Relaxed surfaces of In7AlP8 (F-43m)

Miller indices refer to the conventional cell with roughly a = 11.8 Å. A slab's termination, or an adsorbate's site, needn't be the most stable one. Unless it was free, the lattice is the bulk crystal's, which may come from another functional.

A (110) slab (3 Al, 21 In and 24 P atoms), relaxed in r2SCAN+rVV10 with the first 16 atoms held:
48
Lattice="8.2469 0 0 0 11.6628 0 0 0 24.7417" pbc="T T F"
P 4.123 1.392 11.293
P 0 1.457 11.387
In 2.067 2.916 11.392
In 6.18 2.916 11.392
P 4.123 7.289 11.386
In 2.057 8.747 11.381
In 6.19 8.747 11.381
P 0 7.223 11.48
In 0 0 13.448
In 4.123 0.007 13.448
P 1.969 4.439 13.448
P 6.278 4.439 13.448
Al 0 5.831 13.448
In 4.123 5.824 13.448
P 2.061 10.205 13.448
P 6.186 10.205 13.448
P 0 1.25 6.974
P 4.123 7.153 6.986
P 0 7.213 7.066
P 4.123 1.117 7.23
In 2.063 2.459 7.702
In 6.184 2.459 7.702
In 2.094 8.44 7.677
In 6.153 8.44 7.677
In 0 0.034 9.24
In 4.123 5.882 9.218
Al 4.123 0.014 9.316
P 2.062 4.394 9.301
P 6.185 4.394 9.301
In 0 5.888 9.261
P 2.153 10.313 9.359
P 6.093 10.313 9.359
P 0 7.245 15.388
P 0 1.512 15.5
P 4.123 7.291 15.529
P 4.123 1.455 15.565
In 2.062 2.98 15.599
In 6.184 2.98 15.599
In 2.061 8.766 15.574
In 6.186 8.766 15.574
Al 4.123 11.286 17.037
In 0 5.443 17.16
In 4.123 5.441 17.225
In 0 11.303 17.166
P 2.181 10.16 17.723
P 6.066 10.16 17.723
P 2.053 4.197 17.864
P 6.194 4.197 17.864

A (110) slab (3 Al, 21 In and 24 P atoms), relaxed in r2SCAN+rVV10:
48
Lattice="8.2469 0 0 0 11.6628 0 0 0 26.7205" pbc="T T F"
P 0 1.297 6.848
P 4.123 1.146 7.146
In 2.057 2.392 7.619
In 6.19 2.392 7.619
P 2.179 10.212 9.002
P 6.067 10.212 9.002
P 2.06 4.463 9.13
P 6.187 4.463 9.13
In 0 11.521 9.057
Al 4.123 11.57 9.209
In 0 5.725 9.732
In 4.123 5.747 9.67
P 0 1.503 11.168
P 4.123 1.476 11.159
In 2.048 9.042 11.182
In 6.198 9.042 11.182
In 2.057 2.952 11.343
In 6.189 2.952 11.343
P 4.123 7.521 11.358
P 0 7.454 11.485
In 0 0.18 13.36
In 4.123 0.158 13.36
P 1.964 4.561 13.36
P 6.282 4.561 13.36
Al 0 5.973 13.36
In 4.123 5.963 13.36
P 2.054 10.349 13.36
P 6.193 10.349 13.36
P 0 7.454 15.236
In 2.057 2.952 15.377
In 6.189 2.952 15.377
P 4.123 7.521 15.363
In 2.048 9.042 15.539
In 6.198 9.042 15.539
P 0 1.503 15.553
P 4.123 1.476 15.562
In 0 5.725 16.989
In 4.123 5.747 17.05
Al 4.123 11.57 17.511
P 2.06 4.463 17.59
P 6.187 4.463 17.59
P 2.179 10.212 17.718
P 6.067 10.212 17.718
In 0 11.521 17.664
In 2.057 2.392 19.101
In 6.19 2.392 19.101
P 4.123 1.146 19.575
P 0 1.297 19.873

A (100) slab (2 Al, 14 In and 16 P atoms), relaxed in r2SCAN+rVV10:
32
Lattice="8.2469 0 0 0 8.2469 0 0 0 26.0028" pbc="T T F"
In 6.11 2.17 8.29
In 2.136 6.077 8.29
P 0.24 2.065 8.398
P 8.007 6.182 8.398
P 3.777 2.204 8.738
P 4.47 6.043 8.738
In 0 0 9.978
In 0 4.123 10.001
In 4.123 0 10.138
Al 4.123 4.123 10.175
P 6.229 0.01 11.549
P 2.114 4.141 11.48
P 6.133 4.106 11.48
P 2.017 8.237 11.549
In 2.045 2.085 12.983
In 6.208 2.078 13.02
In 2.039 6.169 13.02
In 6.202 6.162 12.983
P 0.017 2.009 14.523
P 4.114 2.106 14.454
P 4.133 6.141 14.454
P 8.23 6.238 14.523
Al 0 0 15.827
In 4.123 0 15.865
In 0 4.123 16.001
In 4.123 4.123 16.025
P 6.327 0.346 17.264
P 1.92 7.9 17.264
P 6.189 3.883 17.605
P 2.058 4.364 17.605
In 1.954 1.987 17.713
In 6.293 6.26 17.713

A (331) slab (4 Al, 28 In and 32 P atoms), relaxed in r2SCAN+rVV10 with the first 32 atoms held:
64
Lattice="8.2469 0 0 4.1234 17.9736 0 0 0 24.0448" pbc="T T F"
In 6.19 9.932 9.846
In 10.303 9.932 9.846
Al 4.123 0.946 9.851
In 8.247 0.939 9.852
P 4.123 8.513 10.185
P 6.278 17.565 10.17
P 10.215 17.565 10.17
P 8.247 8.471 10.291
In 2.067 4.258 11.193
In 6.18 4.258 11.193
In 8.247 13.244 11.188
In 4.123 13.251 11.187
P 4.123 2.753 11.447
P 8.247 2.838 11.524
P 6.186 11.825 11.523
P 10.308 11.825 11.523
In 4.123 7.561 12.528
Al 8.247 7.568 12.526
In 6.18 16.553 12.521
In 10.314 16.553 12.521
P 1.969 6.213 12.846
P 6.278 6.213 12.846
P 8.247 15.135 12.86
P 4.123 15.093 12.966
In 4.123 1.899 13.862
In 8.247 1.892 13.864
In 6.19 10.88 13.869
In 10.303 10.88 13.869
P 8.247 9.374 14.123
P 2.061 0.473 14.198
P 6.186 0.473 14.198
P 4.123 9.46 14.199
P 8.247 1.431 7.271
P 6.054 10.657 7.338
P 10.438 10.657 7.337
P 4.124 1.394 7.505
In 2.056 2.765 7.615
In 6.192 2.765 7.614
In 8.246 11.838 7.555
Al 4.123 11.903 7.705
P 2.068 5.092 8.604
P 6.181 5.092 8.603
P 4.123 14.097 8.603
P 8.247 14.124 8.626
In 4.125 6.469 8.846
In 8.248 6.427 8.934
In 6.193 15.491 8.854
In 10.3 15.491 8.855
Al 4.125 13.952 15.216
In 2.047 5 15.322
In 6.204 5 15.322
In 8.248 13.971 15.346
P 4.125 3.634 15.645
P 6.082 12.685 15.584
P 10.414 12.685 15.585
P 8.249 3.588 15.693
In 4.125 7.909 16.215
In 8.248 7.893 16.198
In 6.185 16.821 16.156
In 10.31 16.821 16.157
P 4.124 15.663 16.882
P 2.062 6.887 17.111
P 6.187 6.886 17.111
P 8.247 15.871 17.125

A (311) slab (6 Al, 42 In and 48 P atoms), relaxed in r2SCAN+rVV10 with the first 32 atoms held:
96
Lattice="14.284 0 0 4.7613 15.7916 0 0 0 23.5733" pbc="T T F"
P 5.952 2.512 10.687
P 13.094 2.513 10.686
P 7.035 6.493 10.707
P 14.284 6.46 10.686
P 8.333 10.408 10.687
P 15.475 10.409 10.686
P 9.415 14.388 10.707
P 16.665 14.355 10.686
In 3.568 3.231 11.133
In 10.71 3.236 11.124
Al 4.761 7.178 11.126
In 11.897 7.174 11.124
In 5.949 11.127 11.133
In 13.091 11.132 11.124
Al 7.142 15.074 11.126
In 14.278 15.07 11.124
P 2.381 1.338 12.386
P 9.522 1.436 12.445
P 3.625 5.465 12.386
P 4.761 9.234 12.386
P 11.903 9.332 12.445
P 6.005 13.36 12.386
P 10.767 5.367 12.544
P 13.147 13.263 12.544
In 7.142 2.153 12.885
In 14.29 2.157 12.887
In 8.335 6.1 12.878
In 15.477 6.095 12.887
In 9.523 10.049 12.885
In 16.671 10.053 12.887
In 10.716 13.996 12.878
In 17.858 13.991 12.887
P 12.853 3.643 7.027
P 6.316 5.553 6.985
P 6.99 7.677 7.006
P 15.237 11.544 7.029
P 8.705 13.452 6.986
P 9.366 15.58 7.013
P 12.017 1.557 7.134
P 14.406 9.461 7.141
In 11.11 5.192 7.947
In 13.492 13.091 7.949
In 2.783 1.191 8.017
In 4.026 5.405 7.991
In 5.171 9.083 8.006
In 6.411 13.298 7.98
Al 9.916 1.546 8.137
Al 12.299 9.439 8.137
P 10.846 7.629 8.736
P 13.226 15.524 8.741
P 2.446 3.586 8.755
P 4.833 11.479 8.76
P 9.354 3.646 8.926
P 11.74 11.542 8.928
P 3.489 7.583 9.114
P 5.865 15.465 9.114
In 5.895 0.312 9.279
In 12.942 0.448 9.31
In 14.209 4.257 9.257
In 6.957 4.422 9.297
In 8.278 8.202 9.276
In 15.32 8.331 9.31
In 16.596 12.152 9.252
In 9.341 12.319 9.297
P 14.125 4.359 14.122
P 16.394 12.287 14.124
P 5.954 0.338 14.198
P 7.144 4.33 14.192
P 8.247 8.259 14.202
P 9.46 12.242 14.213
P 13.212 0.312 14.291
P 15.591 8.22 14.289
In 3.566 1.074 14.74
In 10.84 1.054 14.734
Al 11.87 5.042 14.68
In 13.205 8.916 14.739
In 4.753 5.04 14.753
In 5.789 8.879 14.773
Al 14.099 12.986 14.754
In 7.07 13.09 14.773
In 3.92 11.754 15.639
In 10.107 8.359 15.937
In 7.757 0.529 15.988
In 8.597 3.227 15.958
P 11.059 3.283 16.032
P 12.131 6.957 16.038
In 10.906 11.079 15.965
P 13.376 11.166 16.039
P 3.771 3.169 16.115
In 1.368 3.902 16.142
P 14.525 14.879 16.063
In 0.595 0.996 16.247
P 6.111 11.082 16.195
In 2.312 6.741 16.265
P 4.845 7.09 16.267
P 7.279 15.106 16.262
